Relaxed structures: Fm-3m Pt(110) on P6/mmm ThNi2(10-11)

4 cells of Pt(110) on 2 of ThNi2(10-11), with [1-10] along [11-2-3]; the film is strained by +0.0% and −4.4% in the plane and +4.3% along its normal. The learned potential PET-MAD placed the film on the substrate, for up to three pairs of terminations. DFT then relaxed up to 6 Å on each side of the interface, with the rest of the substrate held and the rest of the film rigid, and the same atoms of each slab alone.

The interface (Ni20Pt36Th10), relaxed in r2SCAN+rVV10:
66
Lattice="-2.0329 5.1503 0 -6.0986 -5.1503 0 0 0 38.4" pbc="T T F"
Th -6.074 -4.649 7.433
Ni -4.048 -2.704 7.403
Th -4.041 0.502 7.433
Ni -2.015 2.446 7.403
Ni -6.084 -1.595 7.814
Ni -2.018 -1.595 7.814
Ni -6.069 0.193 9.373
Ni -2.003 0.193 9.373
Th -4.051 -2.015 10.033
Th -2.018 3.135 10.033
Ni -6.069 -4.246 10.372
Ni -4.036 0.904 10.372
Ni -6.099 -2.64 12.073
Ni -4.066 2.51 12.073
Th -6.099 0.336 12.501
Th -2.033 0.336 12.501
Ni -4.066 -1.838 12.93
Ni -2.033 3.312 12.93
Ni -4.159 -0.118 14.577
Ni -2.028 4.93 14.611
Th -6.123 -2.444 15.066
Th -4.224 2.858 15.1
Ni -2.043 0.713 15.321
Ni -6.126 0.738 15.5
Ni -2.33 2.311 17.069
Ni -4.543 -2.684 17.2
Th -7.748 -0.378 17.646
Th -3.888 0.281 17.658
Ni -2.513 -2.081 18.175
Ni -6.531 -3.186 18.468
Pt -5.16 -1.35 19.413
Pt -6.142 1.249 19.42
Pt -1.638 -0.05 19.559
Pt -2.6 2.526 19.623
Pt -6.433 -3.284 21.038
Pt -2.886 -1.97 20.962
Pt -7.391 -0.666 20.96
Pt -3.966 0.573 20.963
Pt -5.157 -1.343 22.436
Pt -6.177 1.237 22.436
Pt -2.634 2.527 22.434
Pt -1.625 -0.063 22.455
Pt -6.431 -3.277 23.876
Pt -2.883 -1.992 23.88
Pt -7.45 -0.701 23.893
Pt -3.895 0.589 23.892
Pt -5.165 -1.345 25.34
Pt -1.607 -0.057 25.34
Pt -6.181 1.23 25.34
Pt -2.624 2.518 25.34
Pt -6.436 -3.276 26.776
Pt -2.879 -1.988 26.776
Pt -7.453 -0.701 26.776
Pt -3.895 0.587 26.776
Pt -5.166 -1.344 28.242
Pt -1.609 -0.056 28.242
Pt -6.183 1.231 28.242
Pt -2.625 2.519 28.242
Pt -6.433 -3.274 29.745
Pt -2.876 -1.986 29.745
Pt -7.45 -0.699 29.745
Pt -3.892 0.589 29.745
Pt -5.163 -1.342 31.046
Pt -1.605 -0.054 31.046
Pt -6.179 1.233 31.046
Pt -2.622 2.521 31.046

The strained slab of Fm-3m Pt(110) alone (Pt36), relaxed in r2SCAN+rVV10:
36
Lattice="-2.0329 5.1503 0 -6.0986 -5.1503 0 0 0 25.6" pbc="T T F"
Pt -5.153 -1.355 7.11
Pt -1.595 -0.068 7.11
Pt -6.169 1.22 7.11
Pt -2.612 2.507 7.11
Pt -6.423 -3.287 8.42
Pt -2.866 -1.999 8.42
Pt -7.44 -0.712 8.42
Pt -3.882 0.576 8.42
Pt -5.153 -1.356 9.92
Pt -1.596 -0.068 9.92
Pt -6.17 1.219 9.92
Pt -2.612 2.507 9.92
Pt -6.424 -3.288 11.351
Pt -2.866 -2 11.351
Pt -7.44 -0.712 11.351
Pt -3.883 0.575 11.351
Pt -5.153 -1.357 12.804
Pt -1.596 -0.069 12.804
Pt -6.17 1.218 12.804
Pt -2.612 2.506 12.804
Pt -6.425 -3.288 14.239
Pt -2.867 -2 14.239
Pt -7.441 -0.713 14.239
Pt -3.884 0.575 14.239
Pt -5.155 -1.356 15.706
Pt -1.597 -0.068 15.706
Pt -6.171 1.219 15.706
Pt -2.614 2.507 15.706
Pt -6.422 -3.286 17.209
Pt -2.864 -1.998 17.209
Pt -7.438 -0.711 17.209
Pt -3.881 0.577 17.209
Pt -5.151 -1.354 18.509
Pt -1.594 -0.067 18.509
Pt -6.168 1.221 18.509
Pt -2.61 2.509 18.509
